Relaxed structures from a DFT study of the aqueous cleavage of the Si-O bond of Si(OH)3-OSiH3 (a cluster model of SiO2) by HF2⁻; 1 further explicit water

They can include metastable forms and fragments. Learned potentials proposed many of the starting structures.

The reactants' complex (2 F, 9 H, 5 O and 2 Si atoms, charge -1, singlet), relaxed in B3LYP-D4 in a continuum of water:
18
pbc="F F F"
O -1.117 1.01 -0.037
Si -0.157 -0.229 -0.512
O 0.021 -1.327 0.695
O 1.28 0.319 -1.063
O -0.874 -0.991 -1.749
Si -1.791 -2.262 -2.252
F 0.118 2.075 2.078
F 0.444 0.002 3.033
O 2.254 2.328 0.483
H -0.784 1.527 0.736
H 0.2 -0.974 1.595
H 1.713 1.044 -0.54
H -1.797 -2.258 -3.732
H -1.214 -3.534 -1.755
H -3.177 -2.118 -1.746
H 0.299 0.98 2.636
H 3.052 2.081 0.974
H 1.529 2.329 1.155

The products' complex (2 F, 9 H, 5 O and 2 Si atoms, charge -1, singlet), relaxed in B3LYP-D4 in a continuum of water:
18
pbc="F F F"
O -0.015 0.698 -2.39
Si -0.939 -0.535 -1.881
O -2.008 -0.089 -0.741
O -0.074 -1.85 -1.45
O 1.483 -0.824 0.561
Si 1.058 -1.105 2.136
F -1.796 -1.027 -3.149
F 1.269 1.522 -0.341
O -1.062 1.906 0.78
H 0.554 1.11 -1.668
H -1.753 0.678 -0.154
H 0.566 -1.668 -0.72
H 1.478 -2.49 2.454
H 1.738 -0.147 3.044
H -0.41 -0.984 2.328
H 1.464 0.136 0.228
H -0.139 1.888 0.406
H -1.414 2.781 0.558

An intermediate (2 F, 9 H, 5 O and 2 Si atoms, charge -1, singlet), relaxed in B3LYP-D4 in a continuum of water:
18
pbc="F F F"
O -0.004 -1.178 2.39
Si 0.186 -0.604 0.829
O -1.59 -0.55 0.654
O 0.296 -1.682 -0.463
O 0.224 1.027 0.498
Si 1.422 2.124 0.252
F 1.923 -0.639 1.011
F -2.674 0.622 -1.097
O -0.89 -0.697 -2.82
H 0.836 -1.372 2.829
H -2.041 -1.394 0.806
H 1.204 -1.963 -0.646
H 2.321 1.716 -0.855
H 2.228 2.343 1.479
H 0.767 3.404 -0.116
H -2.189 0.099 -0.304
H -1.585 -0.156 -2.398
H -0.434 -1.1 -2.05
